Relaxed structures: In0.1875Ga0.8125As/In0.4375Al0.5625P on GaAs(001)

Each layer is strained to the substrate's lattice, and an alloy is one quasirandom cell.

A superlattice of the two layers (Al14As24Ga20In14P24), relaxed in r2SCAN:
96
Lattice="7.9917 0 0 0 7.9917 0 0 0 34.3167" pbc="T T T"
Ga 4.009 4.008 0.732
Ga 7.977 4.01 0.716
Ga 4.012 7.976 0.734
In 7.979 7.972 0.728
As 2.011 3.996 2.142
As 5.98 4.014 2.173
As 2.104 7.99 2.225
As 5.889 7.975 2.258
Ga 2.05 2.015 3.601
Ga 5.943 2.016 3.608
Ga 2.052 5.976 3.604
Ga 5.943 5.976 3.637
As 0.002 1.999 4.915
As 0.01 5.993 4.926
As 3.994 2.01 5.118
As 3.989 5.981 5.129
In 0.004 0.003 6.552
Ga 3.994 0.002 6.567
In 0.004 3.993 6.554
Ga 3.994 3.994 6.561
As 2.087 0.001 8.098
As 5.907 0 8.094
As 2.101 3.995 8.076
As 5.893 3.995 8.072
Ga 2.048 2.012 9.498
Ga 5.944 2.012 9.497
Ga 2.048 5.98 9.498
Ga 5.945 5.98 9.498
As 0.002 2.086 10.842
As 0.001 5.907 10.846
As 3.995 1.997 10.976
As 3.996 5.995 10.981
In 0.004 0.003 12.384
Ga 3.994 0.003 12.395
Ga 0.002 3.994 12.372
Ga 3.994 3.993 12.388
As 2.011 3.994 13.82
As 5.982 3.988 13.808
As 2.1 0.004 13.906
As 5.893 0.01 13.892
Ga 5.942 5.979 15.246
Ga 2.054 2.015 15.289
Ga 5.94 2.016 15.284
Ga 2.055 5.978 15.277
As 7.99 1.998 16.6
As 7.978 5.994 16.565
As 3.998 2.008 16.804
As 4.018 5.982 16.77
Al 4.011 4.011 18.221
In 7.965 4.012 18.215
Al 4.013 7.974 18.229
In 7.968 7.976 18.217
P 2.101 4.089 19.595
P 2.092 7.9 19.619
P 5.893 0.004 19.7
P 5.879 3.993 19.676
In 2.047 2.013 21.045
Al 5.944 2.014 21.019
Al 2.044 5.979 21.004
Al 5.946 5.979 21.003
P 7.988 5.896 22.257
P 7.875 2.096 22.38
P 3.998 5.993 22.391
P 4.118 1.997 22.518
Al 7.954 4.033 23.747
Al 4.025 4.03 23.763
Al 4.028 7.957 23.765
In 7.95 7.956 23.759
P 2.002 3.999 25.014
P 2.104 0.001 25.104
P 5.979 4.11 25.131
P 5.875 7.883 25.223
In 2.06 2.022 26.61
In 5.94 2.021 26.607
In 2.057 5.974 26.61
Al 5.946 5.977 26.608
P 7.886 5.992 27.927
P 0.003 1.999 28.049
P 4.116 5.982 28.134
P 4.002 2.003 28.255
Al 4.03 4.027 29.512
In 7.949 4.035 29.515
Al 4.033 7.955 29.523
In 7.953 7.951 29.513
P 2.104 4.118 30.862
P 2.095 7.869 30.889
P 5.875 3.999 30.993
P 5.894 7.987 31.018
In 2.045 2.013 32.27
Al 5.947 2.014 32.316
Al 2.045 5.976 32.308
Al 5.95 5.977 32.324
P 7.903 2.092 33.642
P 0.004 5.898 33.568
P 3.995 5.992 33.699
P 4.085 1.995 33.772
